Relaxed structures from a DFT study of these cases:
- a 2-atom Ag cluster on bare β-Si3N4(0001)
- a single Ag adatom on bare β-Si3N4(0001)
- a 3-atom Ag cluster on bare β-Si3N4(0001)
- a 4-atom Ag cluster on bare β-Si3N4(0001)
- a 5-atom Ag cluster on bare β-Si3N4(0001)
- a 6-atom Ag cluster on bare β-Si3N4(0001)

They can include metastable forms and reference structures, such as a clean host or a free molecule. Learned potentials proposed many of the starting structures, and made any amorphous part.

A slab (Ag2H18N60Si45), relaxed in r2SCAN+rVV10 with the first 60 atoms held:
125
Lattice="13.1581 0 0 -6.5791 11.3953 0 0 0 25.8" pbc="T T F"
H 10.907 0.976 2
H 6.859 1.36 2
H 1.971 1.461 2
H 4.328 4.775 2
H 0.28 5.159 2
H 8.55 5.26 2
H -2.251 8.573 2
H 6.859 8.957 2
H 1.971 9.058 2
H 4.547 1.866 2.36
H -0.658 2.726 2.36
H 9.269 3.005 2.36
H -2.032 5.664 2.36
H 5.922 6.525 2.36
H 2.69 6.803 2.36
H 4.547 9.463 2.36
H -0.657 10.323 2.36
H -3.889 10.601 2.36
N 8.772 0 3.197
Si 10.487 0.212 3.197
Si 7.731 1.379 3.197
Si 1.52 2.207 3.197
N -0.204 2.392 3.197
N 4.609 2.426 3.197
N 8.752 2.779 3.197
N 2.193 3.798 3.197
Si 3.908 4.011 3.197
Si 1.152 5.177 3.197
Si 8.099 6.006 3.197
N -1.97 6.225 3.197
N 6.376 6.19 3.197
N 2.173 6.577 3.197
N -4.386 7.597 3.197
Si -2.672 7.809 3.197
Si 7.731 8.975 3.197
Si 1.52 9.804 3.197
N -0.204 9.989 3.197
N 4.609 10.023 3.197
N -4.406 10.375 3.197
N 4.386 0 4.649
N 10.985 1.02 4.649
N 1.97 1.372 4.649
N 6.782 1.406 4.649
Si 5.059 1.591 4.649
Si -1.152 2.42 4.649
Si 9.251 3.586 4.649
N -2.193 3.798 4.649
N 4.406 4.818 4.649
N 0.203 5.205 4.649
N 8.549 5.171 4.649
Si -1.52 5.39 4.649
Si 5.427 6.218 4.649
Si 2.672 7.384 4.649
N 4.386 7.597 4.649
N -2.173 8.617 4.649
N 1.97 8.969 4.649
N 6.782 9.003 4.649
Si 5.059 9.188 4.649
Si -1.152 10.017 4.649
Si -3.908 11.183 4.649
N 8.767 0.001 6.109
Si 10.492 0.191 6.066
Si 7.743 1.407 6.072
Si 1.496 2.194 6.122
N -0.229 2.361 6.106
N 4.662 2.414 6.117
N 8.735 2.82 6.112
N 2.202 3.792 6.11
Si 3.923 3.98 6.075
Si 1.173 5.187 6.07
Si 8.063 6 6.075
N -1.924 6.215 6.115
N 6.342 6.16 6.118
N 2.154 6.621 6.113
N -4.383 7.59 6.124
Si -2.651 7.778 6.073
Si 7.756 8.995 6.06
Si 1.49 9.808 6.07
N -0.234 9.944 6.118
N 4.653 10.017 6.118
N -4.412 10.405 6.109
N 10.881 1.052 7.519
N 4.324 4.822 7.549
N 0.239 5.104 7.537
N 8.594 5.221 7.543
N 6.814 8.902 7.529
N 2.053 9.061 7.545
N 6.819 1.318 7.55
N 2.004 1.424 7.579
Si 5.079 1.581 7.643
Si -1.151 2.421 7.62
Si 9.261 3.602 7.63
N -2.191 3.799 7.581
Si -1.481 5.367 7.631
Si 5.396 6.194 7.641
Si 2.653 7.408 7.637
N 4.377 7.597 7.609
N -2.253 8.614 7.556
Si 5.086 9.159 7.611
Si -1.171 9.995 7.64
Si -3.908 11.229 7.606
N -2.189 11.386 7.605
Si 10.466 0.039 8.806
Si 7.959 1.465 8.792
Si 3.835 3.763 8.794
Si 1.393 5.251 8.774
Si 7.91 6.113 8.803
Si -2.689 7.538 8.791
Si 7.964 8.977 8.765
Si 1.339 9.955 8.792
N -0.244 2.279 9.015
N 4.664 2.409 9.045
N 8.776 2.817 9.041
N -1.914 6.167 9.047
N 6.332 6.195 9.043
N 2.123 6.658 9.032
N -0.24 9.972 9.046
N 4.713 10.042 9.032
N -4.381 10.347 9.004
Si 1.423 2.157 9.127
N 2.186 3.819 9.238
N 8.789 7.546 9.268
N 2.209 11.393 9.266
Ag 12.999 0.03 9.668
Ag 2.396 0.783 10.808

A slab (Ag2H18N60Si45), relaxed in PBEsol with the first 60 atoms held:
125
Lattice="13.1581 0 0 -6.5791 11.3953 0 0 0 25.8" pbc="T T F"
H 10.907 0.976 2
H 6.859 1.36 2
H 1.971 1.461 2
H 4.328 4.775 2
H 0.28 5.159 2
H 8.55 5.26 2
H -2.251 8.573 2
H 6.859 8.957 2
H 1.971 9.058 2
H 4.547 1.866 2.36
H -0.658 2.726 2.36
H 9.269 3.005 2.36
H -2.032 5.664 2.36
H 5.922 6.525 2.36
H 2.69 6.803 2.36
H 4.547 9.463 2.36
H -0.657 10.323 2.36
H -3.889 10.601 2.36
N 8.772 0 3.197
Si 10.487 0.212 3.197
Si 7.731 1.379 3.197
Si 1.52 2.207 3.197
N -0.204 2.392 3.197
N 4.609 2.426 3.197
N 8.752 2.779 3.197
N 2.193 3.798 3.197
Si 3.908 4.011 3.197
Si 1.152 5.177 3.197
Si 8.099 6.006 3.197
N -1.97 6.225 3.197
N 6.376 6.19 3.197
N 2.173 6.577 3.197
N -4.386 7.597 3.197
Si -2.672 7.809 3.197
Si 7.731 8.975 3.197
Si 1.52 9.804 3.197
N -0.204 9.989 3.197
N 4.609 10.023 3.197
N -4.406 10.375 3.197
N 4.386 0 4.649
N 10.985 1.02 4.649
N 1.97 1.372 4.649
N 6.782 1.406 4.649
Si 5.059 1.591 4.649
Si -1.152 2.42 4.649
Si 9.251 3.586 4.649
N -2.193 3.798 4.649
N 4.406 4.818 4.649
N 0.203 5.205 4.649
N 8.549 5.171 4.649
Si -1.52 5.39 4.649
Si 5.427 6.218 4.649
Si 2.672 7.384 4.649
N 4.386 7.597 4.649
N -2.173 8.617 4.649
N 1.97 8.969 4.649
N 6.782 9.003 4.649
Si 5.059 9.188 4.649
Si -1.152 10.017 4.649
Si -3.908 11.183 4.649
N 8.775 0.015 6.127
Si 10.512 0.205 6.129
Si 7.744 1.407 6.084
Si 1.494 2.215 6.07
N -0.225 2.372 6.114
N 4.653 2.413 6.125
N 8.736 2.83 6.124
N 2.195 3.805 6.142
Si 3.93 3.985 6.083
Si 1.163 5.211 6.081
Si 8.073 6.002 6.079
N 6.351 6.15 6.116
N -1.915 6.225 6.122
N 2.157 6.623 6.12
N -4.383 7.591 6.123
Si -2.659 7.788 6.079
Si 7.744 8.99 6.075
Si 1.504 9.818 6.078
N -0.232 9.952 6.12
N 4.643 10.016 6.112
N -4.427 10.419 6.128
N 2.035 1.447 7.546
N 6.795 8.882 7.517
N 2.055 9.052 7.545
N 10.941 1.02 7.596
N 6.815 1.331 7.564
Si -1.18 2.409 7.616
N -2.188 3.811 7.605
N 4.339 4.837 7.551
N 0.241 5.145 7.566
N 8.611 5.242 7.56
Si -1.499 5.394 7.649
Si 5.419 6.216 7.637
Si 2.668 7.419 7.64
N 4.382 7.587 7.583
N -2.299 8.655 7.557
Si 5.051 9.174 7.616
Si -3.91 11.209 7.638
N -2.196 11.39 7.625
Si 5.085 1.581 7.655
Si 9.25 3.602 7.652
Si -1.157 9.998 7.65
Si 7.991 1.435 8.805
Si 1.405 2.432 8.772
Si 3.912 3.801 8.821
Si 1.397 5.303 8.805
Si 7.91 6.163 8.805
Si -2.727 7.58 8.8
Si 1.345 9.981 8.785
Si 7.848 9.042 8.852
N -0.191 2.496 9.029
N 4.689 10.008 9.041
Si 10.586 0.161 9.142
N 4.623 2.382 9.073
N 8.764 2.829 9.071
N -1.945 6.199 9.068
N 6.322 6.187 9.069
N 2.199 6.667 9.079
N -0.244 9.924 9.057
N -4.478 10.457 9.074
N 2.236 3.852 9.309
N 8.758 7.611 9.299
N 2.196 11.38 9.28
Ag 6.545 10.877 9.813
Ag 11.54 1.657 10.71

A slab (Ag2H18N60Si45), relaxed in rev-vdW-DF2 with the first 60 atoms held:
125
Lattice="13.1581 0 0 -6.5791 11.3953 0 0 0 25.8" pbc="T T F"
H 10.907 0.976 2
H 6.859 1.36 2
H 1.971 1.461 2
H 4.328 4.775 2
H 0.28 5.159 2
H 8.55 5.26 2
H -2.251 8.573 2
H 6.859 8.957 2
H 1.971 9.058 2
H 4.547 1.866 2.36
H -0.658 2.726 2.36
H 9.269 3.005 2.36
H -2.032 5.664 2.36
H 5.922 6.525 2.36
H 2.69 6.803 2.36
H 4.547 9.463 2.36
H -0.657 10.323 2.36
H -3.889 10.601 2.36
N 8.772 0 3.197
Si 10.487 0.212 3.197
Si 7.731 1.379 3.197
Si 1.52 2.207 3.197
N -0.204 2.392 3.197
N 4.609 2.426 3.197
N 8.752 2.779 3.197
N 2.193 3.798 3.197
Si 3.908 4.011 3.197
Si 1.152 5.177 3.197
Si 8.099 6.006 3.197
N -1.97 6.225 3.197
N 6.376 6.19 3.197
N 2.173 6.577 3.197
N -4.386 7.597 3.197
Si -2.672 7.809 3.197
Si 7.731 8.975 3.197
Si 1.52 9.804 3.197
N -0.204 9.989 3.197
N 4.609 10.023 3.197
N -4.406 10.375 3.197
N 4.386 0 4.649
N 10.985 1.02 4.649
N 1.97 1.372 4.649
N 6.782 1.406 4.649
Si 5.059 1.591 4.649
Si -1.152 2.42 4.649
Si 9.251 3.586 4.649
N -2.193 3.798 4.649
N 4.406 4.818 4.649
N 0.203 5.205 4.649
N 8.549 5.171 4.649
Si -1.52 5.39 4.649
Si 5.427 6.218 4.649
Si 2.672 7.384 4.649
N 4.386 7.597 4.649
N -2.173 8.617 4.649
N 1.97 8.969 4.649
N 6.782 9.003 4.649
Si 5.059 9.188 4.649
Si -1.152 10.017 4.649
Si -3.908 11.183 4.649
N 8.775 0.014 6.128
Si 10.514 0.205 6.136
Si 7.744 1.408 6.089
Si 1.492 2.212 6.078
N -0.228 2.368 6.12
N 4.653 2.411 6.13
N 8.736 2.831 6.128
N 2.195 3.803 6.141
Si 3.93 3.985 6.089
Si 1.164 5.211 6.087
Si 8.072 6.002 6.085
N -1.916 6.222 6.128
N 6.348 6.151 6.122
N 2.159 6.623 6.126
N -4.384 7.593 6.122
Si -2.658 7.787 6.085
Si 7.742 8.993 6.082
Si 1.503 9.816 6.084
N -0.233 9.95 6.126
N 4.647 10.015 6.12
N -4.425 10.421 6.133
N 6.801 8.892 7.535
N 10.939 1.017 7.611
N 6.817 1.335 7.573
N 2.029 1.446 7.561
Si -1.18 2.405 7.629
N -2.189 3.809 7.612
N 4.341 4.829 7.564
N 0.246 5.148 7.575
N 8.604 5.241 7.57
Si 5.416 6.212 7.648
N 4.382 7.588 7.594
N -2.294 8.644 7.569
N 2.049 9.053 7.558
Si 5.056 9.176 7.631
Si -3.91 11.21 7.649
N -2.194 11.388 7.629
Si 5.087 1.58 7.663
Si 9.248 3.605 7.66
Si -1.493 5.391 7.659
Si 2.666 7.421 7.651
Si -1.161 9.991 7.66
Si 7.97 1.442 8.836
Si 1.404 2.42 8.804
Si 1.381 5.305 8.839
Si 7.914 6.142 8.84
Si -2.71 7.584 8.836
Si 1.344 9.966 8.818
Si 3.922 3.808 8.854
Si 7.854 9.036 8.876
N -0.194 2.498 9.043
N 4.623 2.377 9.087
N 8.759 2.833 9.083
N -1.939 6.192 9.086
N 6.322 6.189 9.084
N 2.201 6.664 9.093
N -0.25 9.919 9.073
N 4.685 10.009 9.06
N -4.454 10.441 9.089
Si 10.579 0.161 9.158
N 2.236 3.851 9.323
N 8.764 7.6 9.314
N 2.186 11.382 9.293
Ag 6.549 10.864 9.918
Ag 11.476 1.649 10.805

A slab (Ag3H18N60Si45, net moment 1 μB), relaxed in r2SCAN+rVV10 with the first 60 atoms held:
126
Lattice="13.1581 0 0 -6.5791 11.3953 0 0 0 25.8" pbc="T T F"
H 10.907 0.976 2
H 6.859 1.36 2
H 1.971 1.461 2
H 4.328 4.775 2
H 0.28 5.159 2
H 8.55 5.26 2
H -2.251 8.573 2
H 6.859 8.957 2
H 1.971 9.058 2
H 4.547 1.866 2.36
H -0.658 2.726 2.36
H 9.269 3.005 2.36
H -2.032 5.664 2.36
H 5.922 6.525 2.36
H 2.69 6.803 2.36
H 4.547 9.463 2.36
H -0.657 10.323 2.36
H -3.889 10.601 2.36
N 8.772 0 3.197
Si 10.487 0.212 3.197
Si 7.731 1.379 3.197
Si 1.52 2.207 3.197
N -0.204 2.392 3.197
N 4.609 2.426 3.197
N 8.752 2.779 3.197
N 2.193 3.798 3.197
Si 3.908 4.011 3.197
Si 1.152 5.177 3.197
Si 8.099 6.006 3.197
N -1.97 6.225 3.197
N 6.376 6.19 3.197
N 2.173 6.577 3.197
N -4.386 7.597 3.197
Si -2.672 7.809 3.197
Si 7.731 8.975 3.197
Si 1.52 9.804 3.197
N -0.204 9.989 3.197
N 4.609 10.023 3.197
N -4.406 10.375 3.197
N 4.386 0 4.649
N 10.985 1.02 4.649
N 1.97 1.372 4.649
N 6.782 1.406 4.649
Si 5.059 1.591 4.649
Si -1.152 2.42 4.649
Si 9.251 3.586 4.649
N -2.193 3.798 4.649
N 4.406 4.818 4.649
N 0.203 5.205 4.649
N 8.549 5.171 4.649
Si -1.52 5.39 4.649
Si 5.427 6.218 4.649
Si 2.672 7.384 4.649
N 4.386 7.597 4.649
N -2.173 8.617 4.649
N 1.97 8.969 4.649
N 6.782 9.003 4.649
Si 5.059 9.188 4.649
Si -1.152 10.017 4.649
Si -3.908 11.183 4.649
N 8.781 0.006 6.122
Si 10.512 0.18 6.073
Si 7.749 1.407 6.069
Si 1.49 2.209 6.071
N -0.232 2.353 6.115
N 4.654 2.422 6.114
N 8.737 2.819 6.111
N 2.189 3.792 6.112
Si 3.912 3.988 6.069
Si 1.162 5.204 6.095
Si 8.073 6.019 6.068
N -1.954 6.219 6.09
N 6.346 6.162 6.111
N 2.163 6.618 6.116
N -4.388 7.61 6.12
Si -2.655 7.798 6.118
Si 7.745 9.005 6.076
Si 1.494 9.814 6.065
N -0.226 9.973 6.107
N 4.655 10.008 6.12
N -4.421 10.425 6.12
N 10.933 1.022 7.55
N 6.827 1.343 7.549
N 4.298 4.845 7.537
N 0.216 5.144 7.525
N 8.598 5.238 7.53
N 2.037 9.046 7.528
N 4.38 0.012 7.592
N 1.977 1.433 7.562
Si 5.088 1.59 7.635
Si -1.178 2.419 7.613
Si 9.238 3.625 7.621
N 10.954 3.791 7.567
Si -1.517 5.383 7.563
Si 5.409 6.195 7.636
Si 2.662 7.4 7.632
N 4.379 7.588 7.615
N -2.199 8.588 7.589
N 6.819 8.938 7.554
Si 5.089 9.162 7.644
Si -1.195 10.003 7.595
Si -3.918 11.209 7.645
Si 7.974 1.482 8.787
Si 1.346 2.409 8.793
Si 3.857 3.775 8.771
Si 7.917 6.179 8.768
Si -5.173 9.027 8.794
Si 1.399 9.977 8.785
Si 3.901 11.373 8.8
N 4.657 2.411 9.035
N 8.79 2.834 9.045
Si 1.142 5.274 9.02
N 6.335 6.133 9.029
N -1.97 6.158 8.992
N 2.028 6.687 9.034
N -0.2 10.098 8.993
N -0.258 2.455 9.061
Si -2.57 7.724 9.124
N 4.636 9.978 9.051
N -4.389 10.41 9.051
N 2.207 3.819 9.238
N 8.768 7.577 9.246
N 8.806 0.026 9.273
Ag 0.133 7.685 9.804
Ag -0.898 4.564 10.229
Ag -1.912 9.342 10.747

A slab (Ag3H18N60Si45, net moment 1 μB), relaxed in r2SCAN+rVV10 with the first 60 atoms held:
126
Lattice="13.1581 0 0 -6.5791 11.3953 0 0 0 25.8" pbc="T T F"
H 10.907 0.976 2
H 6.859 1.36 2
H 1.971 1.461 2
H 4.328 4.775 2
H 0.28 5.159 2
H 8.55 5.26 2
H -2.251 8.573 2
H 6.859 8.957 2
H 1.971 9.058 2
H 4.547 1.866 2.36
H -0.658 2.726 2.36
H 9.269 3.005 2.36
H -2.032 5.664 2.36
H 5.922 6.525 2.36
H 2.69 6.803 2.36
H 4.547 9.463 2.36
H -0.657 10.323 2.36
H -3.889 10.601 2.36
N 8.772 0 3.197
Si 10.487 0.212 3.197
Si 7.731 1.379 3.197
Si 1.52 2.207 3.197
N -0.204 2.392 3.197
N 4.609 2.426 3.197
N 8.752 2.779 3.197
N 2.193 3.798 3.197
Si 3.908 4.011 3.197
Si 1.152 5.177 3.197
Si 8.099 6.006 3.197
N -1.97 6.225 3.197
N 6.376 6.19 3.197
N 2.173 6.577 3.197
N -4.386 7.597 3.197
Si -2.672 7.809 3.197
Si 7.731 8.975 3.197
Si 1.52 9.804 3.197
N -0.204 9.989 3.197
N 4.609 10.023 3.197
N -4.406 10.375 3.197
N 4.386 0 4.649
N 10.985 1.02 4.649
N 1.97 1.372 4.649
N 6.782 1.406 4.649
Si 5.059 1.591 4.649
Si -1.152 2.42 4.649
Si 9.251 3.586 4.649
N -2.193 3.798 4.649
N 4.406 4.818 4.649
N 0.203 5.205 4.649
N 8.549 5.171 4.649
Si -1.52 5.39 4.649
Si 5.427 6.218 4.649
Si 2.672 7.384 4.649
N 4.386 7.597 4.649
N -2.173 8.617 4.649
N 1.97 8.969 4.649
N 6.782 9.003 4.649
Si 5.059 9.188 4.649
Si -1.152 10.017 4.649
Si -3.908 11.183 4.649
Si 10.488 0.184 6.069
Si 7.731 1.399 6.118
Si 1.486 2.209 6.07
N -0.231 2.36 6.111
N 4.633 2.415 6.106
N 8.749 2.796 6.09
N 2.182 3.803 6.125
Si 3.911 3.984 6.066
Si 1.167 5.216 6.074
Si 8.071 6.001 6.096
N -1.922 6.219 6.115
N 6.345 6.162 6.116
N 2.164 6.625 6.121
N -4.378 7.597 6.112
Si -2.658 7.783 6.071
Si 7.748 8.991 6.07
Si 1.487 9.802 6.077
N -0.238 9.951 6.12
N 4.649 10.012 6.111
N -4.426 10.417 6.114
N 2.182 11.388 6.121
N 10.902 1.031 7.532
N 2.004 1.443 7.549
N 4.306 4.838 7.528
N 8.597 5.213 7.526
N 6.814 8.896 7.538
N 6.819 1.401 7.59
Si 5.091 1.559 7.594
Si -1.178 2.39 7.623
Si 9.255 3.592 7.564
N -2.181 3.794 7.57
N 0.228 5.159 7.552
Si -1.505 5.368 7.615
Si 5.419 6.202 7.632
Si 2.679 7.423 7.646
N 4.398 7.596 7.617
N -2.23 8.593 7.563
N 2.008 9.035 7.555
Si 5.088 9.185 7.637
Si -1.169 9.994 7.645
Si -3.922 11.208 7.635
N -2.201 11.383 7.592
Si 1.312 2.367 8.789
Si 3.826 3.827 8.796
Si 1.359 5.289 8.802
Si -2.757 7.559 8.795
Si -5.197 9.049 8.772
Si 1.348 9.998 8.796
Si 3.849 11.365 8.77
N -0.268 2.4 9.046
N 4.505 2.369 8.991
N 8.808 2.813 8.995
Si 8.023 5.948 9.022
N 6.354 6.008 9.036
N 4.68 10.018 9.031
N -4.416 10.424 9.036
Si 7.753 1.511 9.125
N -1.995 6.147 9.062
N 2.201 6.624 9.054
N -0.243 9.988 9.053
N 8.79 0.008 9.248
N 8.748 7.598 9.239
N 2.157 3.817 9.275
Ag 6.374 3.878 9.793
Ag 9.646 4.527 10.234
Ag 6.024 1.273 10.75

A slab (Ag3H18N60Si45, net moment 1 μB), relaxed in r2SCAN+rVV10 with the first 60 atoms held:
126
Lattice="13.1581 0 0 -6.5791 11.3953 0 0 0 25.8" pbc="T T F"
H 10.907 0.976 2
H 6.859 1.36 2
H 1.971 1.461 2
H 4.328 4.775 2
H 0.28 5.159 2
H 8.55 5.26 2
H -2.251 8.573 2
H 6.859 8.957 2
H 1.971 9.058 2
H 4.547 1.866 2.36
H -0.658 2.726 2.36
H 9.269 3.005 2.36
H -2.032 5.664 2.36
H 5.922 6.525 2.36
H 2.69 6.803 2.36
H 4.547 9.463 2.36
H -0.657 10.323 2.36
H -3.889 10.601 2.36
N 8.772 0 3.197
Si 10.487 0.212 3.197
Si 7.731 1.379 3.197
Si 1.52 2.207 3.197
N -0.204 2.392 3.197
N 4.609 2.426 3.197
N 8.752 2.779 3.197
N 2.193 3.798 3.197
Si 3.908 4.011 3.197
Si 1.152 5.177 3.197
Si 8.099 6.006 3.197
N -1.97 6.225 3.197
N 6.376 6.19 3.197
N 2.173 6.577 3.197
N -4.386 7.597 3.197
Si -2.672 7.809 3.197
Si 7.731 8.975 3.197
Si 1.52 9.804 3.197
N -0.204 9.989 3.197
N 4.609 10.023 3.197
N -4.406 10.375 3.197
N 4.386 0 4.649
N 10.985 1.02 4.649
N 1.97 1.372 4.649
N 6.782 1.406 4.649
Si 5.059 1.591 4.649
Si -1.152 2.42 4.649
Si 9.251 3.586 4.649
N -2.193 3.798 4.649
N 4.406 4.818 4.649
N 0.203 5.205 4.649
N 8.549 5.171 4.649
Si -1.52 5.39 4.649
Si 5.427 6.218 4.649
Si 2.672 7.384 4.649
N 4.386 7.597 4.649
N -2.173 8.617 4.649
N 1.97 8.969 4.649
N 6.782 9.003 4.649
Si 5.059 9.188 4.649
Si -1.152 10.017 4.649
Si -3.908 11.183 4.649
N 8.771 0.013 6.121
Si 10.504 0.202 6.118
Si 7.745 1.408 6.077
Si 1.494 2.217 6.066
N -0.226 2.377 6.107
N 4.655 2.41 6.121
N 8.737 2.828 6.12
N 2.202 3.805 6.126
Si 3.933 3.978 6.074
Si 1.17 5.206 6.07
Si 8.069 6.007 6.071
N -1.924 6.221 6.114
N 6.346 6.152 6.115
N 2.159 6.617 6.112
N 8.768 7.59 6.113
Si -2.667 7.787 6.07
Si 7.74 9.002 6.096
Si 1.495 9.816 6.069
N -0.233 9.96 6.111
N 4.625 10.017 6.09
N -4.415 10.415 6.117
N 2.038 1.449 7.528
N 0.247 5.141 7.55
N -2.283 8.644 7.538
N 6.795 8.941 7.525
N 2.021 9.035 7.532
N 10.961 0.992 7.59
N 6.82 1.34 7.556
Si 5.089 1.565 7.646
Si -1.195 2.408 7.594
Si 9.239 3.612 7.646
N -2.2 3.811 7.592
N 4.353 4.82 7.552
N 8.557 5.232 7.563
Si -1.491 5.389 7.636
Si 5.401 6.216 7.615
Si 2.659 7.422 7.623
N 4.376 7.589 7.57
Si 5.063 9.183 7.564
Si -1.169 9.993 7.637
Si -3.917 11.198 7.632
N -2.2 11.385 7.618
Si 7.985 1.431 8.796
Si 1.401 2.37 8.796
Si 3.901 3.775 8.802
Si 1.394 5.277 8.789
Si 7.925 6.206 8.795
Si -2.723 7.574 8.772
Si 1.339 9.977 8.77
N -0.201 2.509 8.992
N -1.923 6.209 9.036
N 2.213 6.629 9.046
Si 7.717 9.071 9.023
N -0.243 9.93 9.031
N 4.615 9.959 8.995
N -4.551 10.485 9.036
Si 10.591 0.127 9.126
N 4.636 2.379 9.054
N 8.77 2.814 9.053
N 6.321 6.251 9.062
N -4.373 7.618 9.238
N 2.191 11.375 9.248
N 2.227 3.821 9.275
Ag 0.17 0.133 9.789
Ag 5.678 8.36 10.229
Ag 11.254 1.738 10.754

A slab (Ag3H18N60Si45, net moment 1 μB), relaxed in r2SCAN+rVV10 with the first 60 atoms held:
126
Lattice="13.1581 0 0 -6.5791 11.3953 0 0 0 25.8" pbc="T T F"
H 10.907 0.976 2
H 6.859 1.36 2
H 1.971 1.461 2
H 4.328 4.775 2
H 0.28 5.159 2
H 8.55 5.26 2
H -2.251 8.573 2
H 6.859 8.957 2
H 1.971 9.058 2
H 4.547 1.866 2.36
H -0.658 2.726 2.36
H 9.269 3.005 2.36
H -2.032 5.664 2.36
H 5.922 6.525 2.36
H 2.69 6.803 2.36
H 4.547 9.463 2.36
H -0.657 10.323 2.36
H -3.889 10.601 2.36
N 8.772 0 3.197
Si 10.487 0.212 3.197
Si 7.731 1.379 3.197
Si 1.52 2.207 3.197
N -0.204 2.392 3.197
N 4.609 2.426 3.197
N 8.752 2.779 3.197
N 2.193 3.798 3.197
Si 3.908 4.011 3.197
Si 1.152 5.177 3.197
Si 8.099 6.006 3.197
N -1.97 6.225 3.197
N 6.376 6.19 3.197
N 2.173 6.577 3.197
N -4.386 7.597 3.197
Si -2.672 7.809 3.197
Si 7.731 8.975 3.197
Si 1.52 9.804 3.197
N -0.204 9.989 3.197
N 4.609 10.023 3.197
N -4.406 10.375 3.197
N 4.386 0 4.649
N 10.985 1.02 4.649
N 1.97 1.372 4.649
N 6.782 1.406 4.649
Si 5.059 1.591 4.649
Si -1.152 2.42 4.649
Si 9.251 3.586 4.649
N -2.193 3.798 4.649
N 4.406 4.818 4.649
N 0.203 5.205 4.649
N 8.549 5.171 4.649
Si -1.52 5.39 4.649
Si 5.427 6.218 4.649
Si 2.672 7.384 4.649
N 4.386 7.597 4.649
N -2.173 8.617 4.649
N 1.97 8.969 4.649
N 6.782 9.003 4.649
Si 5.059 9.188 4.649
Si -1.152 10.017 4.649
Si -3.908 11.183 4.649
N 8.771 0.004 6.119
Si 10.495 0.194 6.069
Si 7.737 1.409 6.077
Si 1.498 2.214 6.073
N -0.232 2.355 6.11
N 4.65 2.413 6.108
N 8.741 2.821 6.116
N 2.192 3.805 6.112
Si 3.929 3.983 6.111
Si 1.169 5.2 6.076
Si 8.074 6.009 6.069
N -1.927 6.211 6.117
N 6.355 6.178 6.106
N 2.157 6.626 6.112
N -4.383 7.599 6.125
Si -2.649 7.78 6.075
Si 7.754 9.007 6.07
Si 1.486 9.809 6.071
N -0.233 9.951 6.114
N 4.655 10.022 6.115
N -4.42 10.419 6.115
N 6.802 1.325 7.542
N 2.027 1.444 7.537
N 8.592 5.231 7.546
N -2.252 8.624 7.546
N 2.028 9.05 7.547
N 4.385 0 7.583
N 10.913 1.017 7.55
Si 5.051 1.602 7.649
Si -1.149 2.403 7.643
Si 9.259 3.603 7.637
N -2.185 3.79 7.596
N 4.349 4.821 7.556
N 0.246 5.142 7.554
Si -1.485 5.371 7.641
Si 5.389 6.188 7.592
Si 2.658 7.412 7.624
N 4.387 7.607 7.603
N 6.819 8.94 7.553
Si 5.093 9.176 7.603
Si -1.18 10.012 7.634
Si -3.905 11.225 7.635
Si 10.41 0.002 8.793
Si 7.915 1.476 8.801
Si 1.369 2.395 8.784
Si 1.406 5.25 8.801
Si 7.941 6.171 8.787
Si -2.691 7.575 8.799
Si -5.187 9.076 8.796
Si 1.316 9.941 8.804
N -0.219 2.347 9.031
N 4.633 2.41 9.031
N 8.769 2.81 9.04
N -1.952 6.179 9.044
N 6.347 6.218 9.01
N 2.164 6.652 9.035
N -0.263 9.965 9.046
N 4.622 10.001 9.035
N -4.381 10.431 9.044
Si 4.026 3.93 9.068
N 8.748 0.002 9.27
N 2.204 3.811 9.257
N -4.375 7.607 9.265
Ag 4.751 5.791 10.618
Ag 4.227 8.493 10.587
Ag 3.761 7.058 12.718
